Relaxed structures from a DFT study of interstitial H in amorphous In-W oxide (In:W = 14:1)

They can include metastable forms and reference structures, such as a clean host or a free molecule. Learned potentials proposed many of the starting structures, and made any amorphous part.

A periodic cell (HIn56O96W4, charge +1), relaxed in r2SCAN:
157
Lattice="12.7245 0 0 0 12.7245 0 0 0 12.7245" pbc="T T T"
O 4.271 6.583 0.083
O 7.947 0.143 0.242
O 1.051 2.73 0.191
In 2.114 0.777 0.344
O 3.993 3.851 0.252
O 11.144 3.675 0.409
In 5.713 12.675 0.417
In 10.312 1.801 0.48
In 8.778 4.539 0.548
In 2.027 6.395 0.47
O 6.737 4.976 0.564
O 12.641 5.866 0.745
W 6.152 6.955 0.82
O 1.242 10.471 0.781
O 3.745 12.332 0.872
In 12.264 11.85 1.112
O 11.382 8.41 1.172
O 5.643 8.604 1.404
O 8.722 2.469 1.683
In 0.132 3.972 1.794
O 8.341 10.42 1.8
O 7.638 7.053 1.851
O 11.045 0.651 1.97
O 2.143 4.888 2.011
In 10.899 6.503 1.961
O 1.25 0.048 2.133
W 3.868 3.712 2.07
O 1.715 7.595 2.14
In 0.417 9.106 2.1
O 2.718 2.353 2.169
In 8.265 0.32 2.308
O 5.118 5.776 2.34
O 6.227 12.279 2.435
O 5.282 2.689 2.482
O 9.349 5.045 2.576
In 2.951 11.419 2.592
In 6.433 10.051 2.773
O 11.813 10.568 2.899
O 12.202 5.401 3.355
In 9.75 9.975 3.351
O 4.489 10.256 3.435
O 12.664 2.68 3.49
O 10.033 7.752 3.533
In 8.496 3.308 3.651
In 1.381 6.348 3.743
In 1.579 1.381 3.774
O 3.815 4.512 3.831
In 8.261 6.55 3.76
O 1.789 10.067 3.814
O 9.465 12.201 3.875
In 11.134 0.875 4.034
In 5.415 0.986 3.965
O 7.496 1.447 3.962
O 3.399 0.292 4.08
W 4.861 6.291 4.132
O 3.443 7.361 4.201
O 6.245 7.41 4.259
O 7.784 10.016 4.425
O 0.207 0.054 4.823
O 10.235 2.704 4.764
O 7.549 4.807 4.759
In 0.08 10.549 4.855
O 0.222 7.821 5.01
In 12.104 4.076 5.088
In 3.541 9.519 5.073
O 10.799 9.757 5.31
In 7.977 12.251 5.404
O 1.456 5.219 5.536
In 10.826 7.505 5.523
O 1.999 2.328 5.637
O 4.821 2.22 5.682
O 5.927 12.359 5.672
In 3.423 3.89 5.757
O 4.886 5.55 5.793
O 8.555 7.233 5.815
O 10.923 5.405 6.185
O 10.743 0.254 6.316
In 7.56 9.014 6.32
In 3.286 0.74 6.353
O 5.471 9.351 6.443
O 3.156 11.295 6.429
O 8.102 1.196 6.651
In 7.429 5.621 6.729
O 2.779 8.417 6.699
In 9.9 2.146 6.767
In 1.054 7.082 6.801
O 12.165 2.722 6.938
In 10.56 10.993 6.95
In 0.021 0.503 6.98
O 0.134 10.947 6.96
O 8.45 10.883 7.009
In 6.291 1.883 7.21
In 5.192 11.305 7.351
O 11.333 7.688 7.57
O 6.54 3.937 7.681
O 3.208 3.984 7.806
O 1.799 0.954 7.925
In 1.206 3.447 7.9
O 4.713 0.657 8.012
O 5.983 6.652 7.951
In 4.523 8.153 7.983
In 2.007 10.296 7.97
O 0.557 5.552 8.237
In 10.902 5.741 8.319
O 8.031 8.531 8.393
O 8.728 5.685 8.551
O 9.58 2.721 8.657
O 1.087 8.429 8.651
In 4.837 4.96 8.758
O 3.99 10.091 8.767
O 10.579 10.541 8.94
O 11.953 0.448 9.15
O 6.38 10.996 9.136
In 11.85 8.903 9.172
O 3.494 6.679 9.339
In 8.43 10.332 9.262
O 6.841 1.881 9.408
In 7.976 3.86 9.403
In 7.268 7.149 9.747
In 11.327 2.417 9.761
O 1.492 11.176 9.791
O 0.781 2.741 9.868
In 1.311 6.677 9.89
In 1.273 0.514 9.972
In 4.775 1.412 10.019
O 11.115 4.46 9.972
O 5.592 8.579 10.038
O 6.445 5.199 10.24
O 4.355 3.512 10.291
O 11.755 7.105 10.429
W 5.145 10.545 10.526
O 8.8 11.948 10.512
O 4.372 12.129 10.519
In 11.078 11.893 10.691
In 8.045 1.15 11.005
In 4.032 7.703 11.143
O 12.095 9.806 11.067
O 10.293 1.317 11.234
O 2.848 1.396 11.155
In 2.426 3.448 11.208
O 8.977 9.188 11.176
O 1.481 5.228 11.397
O 8.176 3.309 11.514
O 3.712 9.789 11.47
In 1.483 9.993 11.504
O 1.888 7.874 11.586
In 11.69 5.299 11.723
In 5.925 3.784 11.833
O 5.864 1.583 11.882
O 6.303 10.842 11.94
O 0.369 0.083 11.966
O 6.835 7.325 11.953
In 10.695 8.332 11.967
H 0.292 2.451 12.383
In 8.565 10.825 12.47
O 9.971 6.244 12.661
O 10.593 11.423 12.674

A periodic cell (HIn56O96W4, charge +1), relaxed in HSE06:
157
Lattice="12.7245 0 0 0 12.7245 0 0 0 12.7245" pbc="T T T"
O 4.263 6.622 0.091
O 1.108 2.723 0.185
O 7.935 0.137 0.257
In 2.13 0.762 0.323
O 3.993 3.838 0.252
O 11.246 3.631 0.381
In 5.713 12.658 0.411
In 10.336 1.817 0.483
O 6.688 4.964 0.546
In 2.009 6.402 0.468
In 8.715 4.558 0.564
O 12.639 5.86 0.726
W 6.135 6.951 0.82
O 1.196 10.467 0.755
O 3.751 12.332 0.879
In 12.277 11.872 1.103
O 11.368 8.384 1.182
O 5.683 8.594 1.427
O 8.749 2.476 1.678
In 0.171 3.972 1.783
O 8.353 10.41 1.812
O 7.606 6.975 1.864
O 11.079 0.671 1.964
O 2.152 4.91 1.999
In 10.898 6.481 1.964
O 1.283 0.047 2.126
W 3.88 3.727 2.067
O 1.666 7.591 2.147
In 0.4 9.116 2.082
O 2.725 2.39 2.201
In 8.246 0.346 2.314
O 5.072 5.751 2.333
O 6.227 12.284 2.433
O 5.274 2.706 2.49
O 9.348 5.031 2.571
In 2.979 11.441 2.618
In 6.445 10.063 2.787
O 11.807 10.568 2.886
O 12.206 5.392 3.338
In 9.749 9.971 3.365
O 4.495 10.243 3.437
O 12.688 2.698 3.489
O 10.033 7.734 3.556
In 8.522 3.308 3.656
In 1.361 6.343 3.745
In 1.59 1.385 3.767
O 3.79 4.501 3.84
In 8.263 6.541 3.776
O 1.792 10.088 3.82
O 7.489 1.476 3.944
O 9.453 12.229 3.872
In 11.133 0.89 4.017
In 5.425 0.992 3.978
O 3.418 0.295 4.079
W 4.826 6.267 4.124
O 3.424 7.346 4.212
O 6.222 7.352 4.239
O 7.793 10.005 4.431
O 0.189 0.078 4.801
O 10.248 2.692 4.773
O 7.613 4.794 4.786
In 0.082 10.6 4.83
In 12.11 4.083 5.076
O 0.22 7.776 5.053
In 3.542 9.521 5.074
O 10.824 9.771 5.302
In 7.991 12.238 5.418
O 1.45 5.196 5.531
In 10.833 7.512 5.548
O 2.023 2.277 5.641
O 4.829 2.199 5.696
O 5.951 12.346 5.673
In 3.422 3.847 5.752
O 4.891 5.516 5.766
O 8.522 7.233 5.826
O 10.946 5.414 6.182
O 10.765 0.258 6.341
In 7.574 9.016 6.346
In 3.298 0.714 6.362
O 3.185 11.272 6.424
O 5.493 9.347 6.458
O 8.105 1.202 6.634
In 7.398 5.612 6.728
O 2.806 8.414 6.7
In 9.907 2.129 6.767
In 1.127 7.074 6.789
O 12.204 2.739 6.923
O 0.147 10.964 6.928
In 0.041 0.536 6.96
O 8.482 10.871 7.006
In 10.59 10.993 6.953
In 6.302 1.878 7.213
In 5.204 11.295 7.351
O 11.167 7.703 7.625
O 6.513 3.927 7.685
O 3.175 4.017 7.787
O 1.817 0.803 7.916
In 1.163 3.568 7.911
O 5.951 6.64 7.945
O 4.74 0.651 8.01
In 4.526 8.166 7.992
In 2.001 10.321 7.97
O 0.554 5.62 8.232
In 10.842 5.736 8.296
O 8.001 8.537 8.431
O 8.688 5.666 8.549
O 9.61 2.791 8.624
O 1.047 8.438 8.611
In 4.81 4.96 8.758
O 3.989 10.094 8.763
O 10.58 10.548 8.937
O 6.381 10.965 9.136
O 11.946 0.47 9.176
In 11.823 8.887 9.178
O 3.478 6.697 9.339
In 8.44 10.327 9.285
O 6.86 1.874 9.414
In 7.948 3.845 9.394
In 7.223 7.13 9.733
In 11.322 2.43 9.768
O 0.797 2.745 9.821
O 1.492 11.168 9.796
O 11.183 4.482 9.941
In 1.289 6.706 9.903
In 1.269 0.508 9.958
In 4.781 1.401 10.014
O 5.572 8.565 10.047
O 6.417 5.193 10.229
O 4.349 3.492 10.274
O 11.768 7.123 10.485
W 5.142 10.539 10.521
O 8.796 11.955 10.52
O 4.391 12.121 10.505
In 11.061 11.901 10.679
In 8.039 1.155 11.031
O 2.845 1.387 11.128
In 4.008 7.707 11.14
O 12.082 9.814 11.054
O 10.265 1.354 11.236
In 2.422 3.438 11.193
O 9.012 9.222 11.215
O 1.534 5.242 11.379
O 8.152 3.324 11.512
O 3.709 9.792 11.453
In 1.464 9.996 11.495
O 1.879 7.89 11.588
In 11.661 5.294 11.731
In 5.905 3.771 11.815
O 5.864 1.566 11.876
O 6.292 10.841 11.928
O 0.39 0.098 11.968
O 6.831 7.313 11.97
In 10.713 8.345 11.98
H 0.322 2.461 12.415
In 8.589 10.843 12.492
O 9.958 6.197 12.681
O 10.606 11.472 12.665

A periodic cell (In56O96W4), relaxed in r2SCAN:
156
Lattice="12.7245 0 0 0 12.7245 0 0 0 12.7245" pbc="T T T"
O 1.055 2.763 0.119
O 4.309 6.58 0.061
O 7.901 0.136 0.213
In 2.016 0.908 0.335
O 4.046 3.852 0.297
O 11.053 3.805 0.433
In 5.675 12.703 0.394
In 10.476 1.858 0.478
In 8.836 4.538 0.511
In 2.055 6.405 0.453
O 6.787 4.99 0.551
O 12.69 5.868 0.725
W 6.192 6.955 0.798
O 3.691 12.441 0.842
O 1.306 10.447 0.867
In 12.284 11.817 1.122
O 11.42 8.399 1.171
O 5.659 8.598 1.384
O 8.793 2.434 1.661
In 0.238 3.914 1.687
O 7.666 7.073 1.837
O 8.348 10.426 1.787
In 10.939 6.477 1.937
O 11.072 0.636 1.958
O 2.203 4.928 2.009
O 1.233 0.083 2.135
W 3.911 3.737 2.097
O 1.754 7.58 2.153
In 0.434 9.068 2.15
In 8.296 0.329 2.26
O 2.749 2.4 2.259
O 5.147 5.758 2.341
O 6.231 12.29 2.404
O 5.332 2.725 2.537
In 2.915 11.426 2.517
O 9.355 5.051 2.561
In 6.436 10.065 2.75
O 11.819 10.556 2.897
O 12.243 5.369 3.297
In 9.754 9.974 3.337
O 4.475 10.268 3.366
O 12.685 2.678 3.469
O 10.057 7.743 3.519
In 8.495 3.3 3.609
In 1.423 6.284 3.729
In 8.286 6.547 3.745
In 1.598 1.392 3.803
O 1.792 10.078 3.81
O 9.491 12.209 3.848
In 5.434 0.971 3.937
O 7.521 1.431 3.937
O 3.803 4.553 3.869
In 11.154 0.891 4.017
O 3.409 0.291 4.075
W 4.895 6.302 4.125
O 3.466 7.355 4.208
O 6.271 7.435 4.216
O 7.792 10.027 4.407
O 10.235 2.715 4.744
O 7.574 4.801 4.741
O 0.218 0.061 4.818
In 0.083 10.56 4.845
In 12.053 4.095 5.018
O 0.229 7.811 4.961
In 3.565 9.525 5.03
O 10.788 9.765 5.294
In 8.01 12.274 5.377
In 10.834 7.522 5.516
O 1.435 5.191 5.57
O 4.869 2.198 5.671
O 2.033 2.303 5.734
O 5.959 12.354 5.653
In 3.517 3.849 5.766
O 4.988 5.553 5.779
O 8.549 7.229 5.806
O 10.938 5.432 6.187
O 10.761 0.272 6.309
In 3.333 0.683 6.332
In 7.596 9.029 6.312
O 5.513 9.345 6.435
O 3.246 11.238 6.363
O 8.127 1.218 6.632
In 7.392 5.626 6.708
O 2.823 8.414 6.662
In 9.924 2.169 6.763
In 1.082 7.16 6.765
O 12.182 2.735 6.878
O 0.117 10.91 6.935
In 10.585 11.005 6.945
In 0.043 0.543 6.963
O 8.473 10.906 6.995
In 6.321 1.883 7.226
In 5.251 11.298 7.338
O 11.298 7.764 7.563
In 1.169 3.687 7.748
O 6.538 3.945 7.686
O 3.221 4.056 7.783
O 1.867 0.459 7.87
In 2.032 10.424 7.946
O 4.744 0.663 8.007
O 5.981 6.667 7.966
In 4.525 8.181 7.977
O 0.541 5.678 8.214
In 10.894 5.823 8.335
O 8.054 8.554 8.387
O 8.725 5.704 8.552
O 1.119 8.489 8.601
O 9.617 2.739 8.66
In 4.826 4.986 8.799
O 4.013 10.131 8.757
O 10.608 10.584 8.947
O 11.978 0.466 9.144
O 6.418 11.005 9.133
In 11.901 8.966 9.163
O 3.501 6.73 9.345
In 8.467 10.353 9.265
O 6.854 1.896 9.414
In 7.987 3.867 9.394
O 0.852 2.737 9.625
In 11.392 2.439 9.749
In 7.279 7.165 9.731
O 1.477 11.123 9.809
In 1.297 0.472 9.929
O 11.183 4.482 9.944
In 1.329 6.765 9.877
In 4.759 1.462 10.017
O 5.604 8.598 10.034
O 6.447 5.208 10.244
O 4.296 3.548 10.319
O 11.763 7.135 10.384
W 5.165 10.568 10.517
O 8.833 11.982 10.509
O 4.425 12.165 10.518
In 11.119 11.919 10.724
In 8.074 1.18 11.027
O 2.817 1.378 11.088
O 12.102 9.804 11.096
O 10.348 1.349 11.242
In 2.277 3.414 11.183
In 4.044 7.744 11.153
O 8.987 9.208 11.165
O 1.476 5.28 11.336
O 8.188 3.326 11.493
O 3.73 9.829 11.472
O 1.907 7.92 11.605
In 1.488 10.053 11.565
In 11.744 5.325 11.7
In 5.91 3.808 11.835
O 5.858 1.624 11.877
O 6.875 7.341 11.937
O 6.311 10.836 11.94
O 0.396 12.635 11.934
In 10.704 8.344 11.964
In 8.563 10.842 12.455
O 10.005 6.291 12.627
O 10.59 11.418 12.696

A periodic cell (HIn56O96W4, charge -1), relaxed in r2SCAN:
157
Lattice="12.7245 0 0 0 12.7245 0 0 0 12.7245" pbc="T T T"
In 11.563 1.82 0
O 4.308 6.497 0.076
O 7.855 0.036 0.219
O 0.975 2.7 0.272
In 2.051 0.892 0.424
O 4.124 3.795 0.421
In 5.685 12.647 0.433
In 2.023 6.348 0.467
O 11.013 3.746 0.55
In 8.872 4.334 0.586
O 6.809 5.001 0.565
O 12.655 5.845 0.691
W 6.206 6.911 0.789
O 1.228 10.459 0.833
O 3.692 12.397 0.896
O 11.425 8.378 1.167
In 12.187 11.764 1.163
O 5.579 8.522 1.404
O 8.481 2.561 1.721
O 8.306 10.162 1.734
O 11.004 0.765 1.775
In 0.182 3.977 1.781
In 10.884 6.468 1.907
O 7.643 7.082 1.859
O 2.175 4.89 2.013
In 0.44 9.04 2.148
O 1.2 0.057 2.179
In 8.442 0.507 2.152
W 3.88 3.736 2.194
O 1.732 7.526 2.179
O 2.754 2.351 2.293
O 5.127 5.691 2.399
O 6.284 12.251 2.416
O 9.361 5.07 2.612
In 2.902 11.423 2.587
In 6.417 10.02 2.728
O 5.284 2.785 2.797
O 11.808 10.521 2.905
O 12.216 5.408 3.308
In 9.723 9.96 3.294
O 4.467 10.253 3.401
O 12.68 2.675 3.517
O 10.032 7.756 3.505
In 8.385 3.3 3.644
O 9.54 12.206 3.719
In 1.42 6.264 3.802
In 8.28 6.537 3.754
O 1.773 10.057 3.815
In 11.183 0.93 3.878
In 1.608 1.405 3.855
In 5.478 0.867 3.952
O 7.555 1.332 3.986
O 3.611 4.623 3.958
O 3.41 0.281 4.114
W 4.89 6.334 4.121
O 3.431 7.348 4.244
O 6.228 7.504 4.181
O 7.779 10.071 4.404
O 10.188 2.7 4.694
O 0.205 0.064 4.803
O 7.561 4.81 4.778
In 0.055 10.532 4.854
In 11.934 4.127 5.011
O 0.204 7.861 4.959
In 3.545 9.485 5.061
O 10.739 9.771 5.282
In 8.021 12.237 5.29
In 10.799 7.551 5.485
O 1.177 5.185 5.633
O 4.988 2.071 5.723
O 5.125 5.531 5.73
O 5.96 12.261 5.667
O 2.136 2.32 5.792
In 3.807 3.745 5.788
O 8.5 7.241 5.798
O 10.806 5.469 6.16
O 10.746 0.243 6.261
In 7.56 9.038 6.293
In 3.354 0.624 6.355
O 3.25 11.186 6.364
O 5.473 9.287 6.462
O 8.137 1.097 6.671
In 9.895 2.122 6.702
In 7.346 5.623 6.735
O 2.788 8.35 6.675
O 12.149 2.73 6.818
In 0.977 7.238 6.821
In 0.008 0.565 6.937
O 0.073 10.87 6.936
In 10.551 11.007 6.94
O 8.444 10.891 6.99
In 6.378 1.792 7.339
In 5.244 11.246 7.347
In 1.218 3.797 7.5
O 11.346 7.776 7.533
O 6.525 3.895 7.713
O 3.277 4.197 7.691
O 1.838 0.237 7.822
O 5.924 6.647 7.998
In 4.449 8.156 8.016
In 1.984 10.548 8.008
O 4.719 0.63 8.063
O 0.516 5.708 8.233
In 10.826 5.85 8.283
O 8.011 8.537 8.365
O 9.59 2.769 8.576
O 8.649 5.727 8.554
O 1.123 8.559 8.678
O 3.959 10.137 8.781
In 4.811 4.975 8.861
O 10.576 10.579 8.943
O 11.97 0.482 9.097
In 11.875 8.968 9.179
In 8.428 10.322 9.249
O 6.37 10.981 9.156
O 1.034 2.721 9.324
In 7.982 3.86 9.414
O 3.46 6.712 9.404
O 6.858 1.844 9.487
In 11.372 2.489 9.653
In 7.258 7.162 9.741
In 1.253 0.53 9.876
O 11.043 4.561 9.864
In 1.284 6.749 9.909
O 1.474 11.204 9.935
O 5.561 8.578 10.037
In 4.763 1.434 10.087
O 6.415 5.192 10.281
O 4.248 3.505 10.354
O 11.778 7.146 10.415
W 5.121 10.542 10.536
O 8.757 11.902 10.536
O 4.404 12.155 10.598
In 11.005 11.91 10.715
In 8.125 1.168 11.132
In 2.157 3.365 11.057
O 8.971 9.122 11.117
O 12.09 9.817 11.09
O 10.276 1.266 11.166
O 2.724 1.355 11.154
H 12.269 2.919 11.215
In 4.042 7.7 11.2
O 1.458 5.225 11.347
O 8.147 3.318 11.488
O 3.689 9.784 11.482
In 1.466 9.957 11.564
In 11.658 5.23 11.692
O 1.894 7.861 11.651
In 5.912 3.788 11.881
O 6.862 7.366 11.938
O 5.816 1.609 11.955
In 10.694 8.313 11.966
O 6.269 10.75 11.96
O 0.163 0.158 12.058
In 8.516 10.736 12.457
O 9.972 6.233 12.625
O 10.55 11.264 12.696

A periodic cell (HIn56O96W4, charge -1), relaxed in HSE06:
157
Lattice="12.7245 0 0 0 12.7245 0 0 0 12.7245" pbc="T T T"
O 4.342 6.537 0.083
O 7.846 0.044 0.229
O 0.972 2.693 0.259
In 2.044 0.887 0.418
O 4.163 3.79 0.445
In 5.672 12.642 0.419
O 10.993 3.734 0.526
O 6.809 5.002 0.548
In 1.999 6.353 0.461
In 8.859 4.323 0.608
O 12.648 5.811 0.65
W 6.222 6.918 0.775
O 1.198 10.45 0.809
O 3.689 12.4 0.896
In 12.199 11.769 1.148
O 11.444 8.352 1.18
O 5.638 8.535 1.399
O 11.07 0.772 1.754
O 8.497 2.549 1.757
In 0.184 3.972 1.754
O 8.318 10.208 1.756
In 10.887 6.455 1.91
O 7.627 7.039 1.883
O 2.176 4.889 1.981
In 0.447 9.055 2.146
O 1.23 0.044 2.184
In 8.365 0.501 2.181
W 3.866 3.745 2.197
O 1.685 7.505 2.184
O 2.743 2.365 2.289
O 5.109 5.682 2.403
O 6.258 12.266 2.412
O 9.369 5.065 2.614
In 2.929 11.446 2.608
In 6.425 10.032 2.74
O 5.239 2.8 2.847
O 11.803 10.527 2.891
O 12.223 5.391 3.283
In 9.722 9.97 3.316
O 4.467 10.242 3.408
O 12.687 2.685 3.498
O 10.032 7.756 3.523
In 8.411 3.292 3.667
O 9.53 12.247 3.722
In 11.181 0.967 3.827
In 1.61 1.412 3.846
In 1.405 6.249 3.809
In 8.292 6.527 3.769
O 1.765 10.078 3.818
In 5.47 0.873 3.981
O 7.529 1.342 4.003
O 3.561 4.638 3.956
O 3.412 0.283 4.122
W 4.871 6.33 4.107
O 6.205 7.48 4.177
O 3.42 7.344 4.254
O 7.783 10.076 4.412
O 10.203 2.683 4.708
O 0.167 0.107 4.788
O 7.636 4.797 4.809
In 0.05 10.619 4.824
In 11.952 4.123 5.003
O 0.211 7.797 4.992
In 3.535 9.49 5.067
O 10.773 9.781 5.275
In 8.028 12.238 5.314
In 10.818 7.557 5.49
O 1.162 5.141 5.62
O 4.973 2.063 5.744
O 5.152 5.485 5.676
O 5.973 12.257 5.683
O 2.145 2.299 5.774
In 3.794 3.731 5.763
O 8.475 7.246 5.807
O 10.817 5.471 6.133
O 10.75 0.226 6.325
In 7.562 9.039 6.315
In 3.348 0.625 6.371
O 3.253 11.188 6.376
O 5.483 9.291 6.479
O 8.132 1.113 6.668
In 9.905 2.098 6.71
In 7.325 5.612 6.731
O 2.802 8.352 6.678
O 12.163 2.732 6.814
In 1.007 7.238 6.83
In 0.005 0.58 6.938
O 0.093 10.892 6.905
In 10.571 10.987 6.95
O 8.468 10.871 6.988
In 6.374 1.789 7.341
In 5.24 11.243 7.353
In 1.216 3.813 7.503
O 11.268 7.759 7.564
O 6.508 3.884 7.717
O 3.274 4.211 7.656
O 1.824 0.248 7.818
O 5.896 6.632 7.982
In 4.449 8.163 8.021
In 1.975 10.548 8.008
O 4.726 0.63 8.067
O 0.547 5.731 8.223
In 10.777 5.818 8.231
O 7.996 8.532 8.401
O 8.621 5.701 8.543
O 9.61 2.813 8.557
O 1.091 8.558 8.659
O 3.958 10.132 8.778
In 4.787 4.967 8.857
O 10.579 10.561 8.944
O 11.977 0.492 9.119
In 11.849 8.929 9.196
O 6.369 10.949 9.152
O 1.044 2.728 9.315
In 8.435 10.31 9.274
In 7.957 3.839 9.403
O 3.457 6.725 9.399
O 6.87 1.834 9.488
In 11.368 2.497 9.654
In 7.217 7.137 9.722
O 11.101 4.585 9.825
In 1.252 0.528 9.873
In 1.275 6.745 9.919
O 1.49 11.208 9.929
In 4.771 1.429 10.089
O 5.549 8.566 10.051
O 4.252 3.486 10.345
O 6.395 5.183 10.266
O 11.804 7.157 10.478
W 5.12 10.537 10.53
O 8.757 11.908 10.536
O 4.419 12.147 10.579
In 10.997 11.912 10.701
In 2.15 3.355 11.042
In 8.129 1.168 11.139
O 2.718 1.351 11.147
O 12.095 9.822 11.075
O 10.274 1.272 11.156
H 12.27 2.941 11.201
In 4.022 7.698 11.195
O 9.012 9.166 11.161
O 1.573 5.242 11.343
O 8.138 3.316 11.483
O 3.69 9.785 11.466
In 1.458 9.96 11.549
O 1.895 7.872 11.65
In 11.59 5.239 11.688
O 5.815 1.602 11.95
In 5.914 3.785 11.874
O 6.903 7.359 11.943
O 6.261 10.762 11.944
In 10.716 8.335 11.992
O 0.178 0.166 12.058
In 8.537 10.763 12.476
O 9.958 6.234 12.648
In 11.569 1.819 12.704
O 10.567 11.286 12.679

A periodic cell (HIn56O96W4, charge +1), relaxed in r2SCAN:
157
Lattice="12.7245 0 0 0 12.7245 0 0 0 12.7245" pbc="T T T"
O 1.02 2.716 0.106
O 4.291 6.551 0.08
O 7.952 0.148 0.226
O 4.032 3.832 0.305
O 11.016 3.755 0.424
In 5.723 12.67 0.402
In 2.218 1.009 0.471
In 10.311 1.835 0.466
In 8.808 4.552 0.525
O 6.758 4.983 0.549
In 2.023 6.365 0.465
O 12.655 5.831 0.721
W 6.167 6.94 0.795
O 1.21 10.502 0.795
O 3.746 12.399 0.889
O 11.411 8.393 1.159
In 12.252 11.852 1.191
O 5.634 8.578 1.398
O 8.699 2.441 1.68
In 0.183 3.883 1.687
O 7.639 7.049 1.838
O 8.346 10.429 1.794
In 10.925 6.478 1.938
O 11.04 0.684 1.966
O 2.168 4.89 2.005
O 1.254 0.088 2.129
W 3.913 3.757 2.11
O 1.712 7.56 2.147
In 0.43 9.083 2.115
In 8.281 0.31 2.298
O 2.752 2.385 2.264
O 5.105 5.702 2.352
O 6.236 12.272 2.421
O 5.314 2.726 2.559
O 9.342 5.046 2.568
In 2.932 11.429 2.576
In 6.425 10.037 2.76
O 11.806 10.55 2.905
O 12.216 5.362 3.297
In 9.738 9.962 3.351
O 4.473 10.248 3.402
O 12.669 2.669 3.487
O 10.033 7.739 3.513
In 8.465 3.301 3.623
In 1.391 6.271 3.744
In 8.264 6.54 3.746
In 1.581 1.394 3.825
O 1.778 10.062 3.79
In 5.429 0.965 3.946
O 3.736 4.535 3.891
O 9.482 12.194 3.871
In 11.134 0.889 4.035
O 7.51 1.417 3.972
O 3.399 0.293 4.082
W 4.867 6.276 4.135
O 3.432 7.322 4.199
O 6.234 7.418 4.21
O 7.773 10.013 4.414
O 7.536 4.799 4.739
O 0.204 0.038 4.811
O 10.211 2.717 4.751
In 0.075 10.519 4.856
In 12.025 4.1 5.023
O 0.211 7.814 4.954
In 3.542 9.48 5.047
O 10.77 9.748 5.296
In 7.979 12.251 5.389
In 10.811 7.509 5.505
O 1.357 5.144 5.588
O 4.857 2.18 5.679
O 5.926 12.342 5.665
O 2.013 2.254 5.783
In 3.505 3.814 5.784
O 4.964 5.529 5.785
O 8.531 7.218 5.806
O 10.898 5.426 6.193
O 10.753 0.276 6.315
In 3.34 0.641 6.325
In 7.572 9.009 6.32
O 3.232 11.197 6.358
O 5.493 9.319 6.456
O 8.108 1.175 6.665
In 7.373 5.617 6.71
O 2.808 8.347 6.657
In 9.887 2.161 6.758
In 1.023 7.203 6.79
In 0.038 0.547 6.946
O 12.157 2.72 6.913
O 0.088 10.89 6.945
In 10.559 11.005 6.931
O 8.448 10.885 7
In 6.305 1.866 7.234
In 5.23 11.268 7.344
O 11.361 7.752 7.539
In 1.144 3.734 7.711
O 6.528 3.932 7.687
O 3.203 4.05 7.791
O 1.862 0.304 7.853
O 4.721 0.647 8.02
O 5.957 6.657 7.966
In 4.478 8.166 7.989
In 1.998 10.527 8.007
O 0.524 5.701 8.224
In 10.874 5.828 8.333
O 8.059 8.53 8.392
O 8.711 5.701 8.559
O 9.585 2.731 8.656
O 1.135 8.544 8.659
In 4.815 4.972 8.796
O 3.971 10.13 8.774
O 10.575 10.571 8.931
O 6.39 10.992 9.142
O 11.996 0.457 9.156
In 11.886 8.967 9.157
In 8.433 10.335 9.263
O 6.832 1.891 9.416
In 7.97 3.867 9.398
O 3.485 6.705 9.366
O 0.878 2.718 9.591
In 11.379 2.436 9.697
In 7.255 7.149 9.721
In 1.342 0.529 9.89
O 11.2 4.471 9.92
In 1.318 6.758 9.883
O 1.464 11.194 9.927
In 4.76 1.437 10.028
O 5.584 8.591 10.025
O 6.43 5.198 10.249
O 4.293 3.526 10.319
O 11.742 7.132 10.38
W 5.144 10.553 10.53
O 8.803 11.975 10.498
O 4.391 12.144 10.532
In 11.041 11.911 10.658
In 8.057 1.173 11.002
O 2.824 1.376 11.139
O 12.084 9.821 11.085
O 10.341 1.353 11.212
In 2.275 3.417 11.162
In 4.055 7.706 11.164
O 8.991 9.227 11.178
O 1.445 5.257 11.337
O 8.175 3.314 11.502
O 3.727 9.788 11.492
In 1.488 9.946 11.549
O 1.905 7.87 11.624
In 11.707 5.297 11.698
In 5.902 3.787 11.835
O 5.857 1.594 11.887
O 6.845 7.343 11.937
O 6.31 10.841 11.941
O 0.308 0.245 11.994
In 10.696 8.327 11.954
H 0.087 1.19 12.142
In 8.588 10.846 12.47
O 9.984 6.28 12.623
O 10.619 11.495 12.67
